Relaxed point defects in Y2Ge2O7 (Fd-3m)

Each is one defect in a periodic cell, named by the atoms that it adds and removes. Nearby atoms may have rearranged, and its site needn't be the most stable one. Unless it was free, the lattice is the bulk crystal's, which may come from another functional.

One O vacancy (Ge16O55Y16, charge +2), loosely relaxed in r2SCAN:
87
Lattice="0 9.915 0 -9.915 0 0 0 0 9.915" pbc="T T T"
Ge -0.012 0.005 0.005
O -6.199 3.598 0.794
O -1.237 8.67 0.766
O -3.79 1.238 1.236
O -0.779 1.238 1.237
O -8.647 3.203 1.226
O -8.677 6.195 1.236
O -5.74 6.195 1.238
O -1.715 6.196 1.237
O -3.723 8.183 1.224
O -8.647 9.188 1.249
O -3.724 4.207 1.251
O -1.238 3.721 1.708
O -6.197 8.795 1.681
Y -2.488 0 2.474
Ge -0.014 2.471 2.469
Y -7.446 4.949 2.497
Ge -2.467 4.974 2.477
Ge -4.95 7.436 2.478
Y -0.041 7.399 2.485
Y -4.801 2.575 2.577
Ge -7.504 9.759 2.631
O -8.646 1.229 3.198
O -3.721 6.196 3.24
O -6.198 0.793 3.597
O -1.237 1.709 3.719
O -9.162 3.701 3.699
O -6.186 3.727 3.727
O -3.211 3.73 3.73
O -1.234 5.72 3.713
O -6.215 6.708 3.695
O -4.205 8.688 3.702
O -1.25 8.68 3.712
O -8.266 8.615 3.777
O -3.723 1.251 4.206
O -8.663 6.172 4.204
Y -7.447 2.497 4.951
Ge -2.467 2.478 4.973
Ge -9.913 4.956 4.955
Y -4.964 4.968 4.968
Ge -7.441 7.406 4.986
Y -2.477 7.434 4.957
Ge -4.948 9.913 4.957
Y -0.039 9.907 4.993
O -1.234 3.714 5.719
O -6.214 8.695 5.683
O -8.677 1.238 6.194
O -5.74 1.238 6.195
O -1.714 1.238 6.194
O -3.72 3.241 6.196
O -8.663 4.205 6.171
O -6.642 6.196 6.195
O -3.713 6.195 6.194
O -0.762 6.195 6.195
O -8.662 8.187 6.22
O -3.719 9.148 6.194
O -6.215 3.696 6.707
O -1.234 8.676 6.669
Ge -4.95 2.478 7.435
Y -0.042 2.485 7.395
Ge -7.44 4.986 7.405
Y -2.477 4.956 7.434
Ge -9.913 7.435 7.435
Y -4.964 7.423 7.422
Y -7.447 9.896 7.441
Ge -2.465 9.912 7.416
O -3.722 1.224 8.181
O -8.663 6.219 8.186
O -8.266 3.776 8.613
O -1.234 0.767 8.668
O -4.205 3.704 8.687
O -1.25 3.711 8.678
O -6.215 5.684 8.695
O -1.234 6.671 8.675
O -9.161 8.69 8.689
O -6.186 8.664 8.663
O -3.21 8.66 8.658
O -6.196 1.683 8.793
O -3.72 6.195 9.149
O -8.641 1.246 9.194
Ge -7.503 2.632 9.758
Y -4.799 9.814 9.811
Y -2.487 2.476 9.912
Ge -4.949 4.956 9.912
Y -0.042 4.991 9.904
Y -7.446 7.442 9.893
Ge -2.466 7.418 9.91
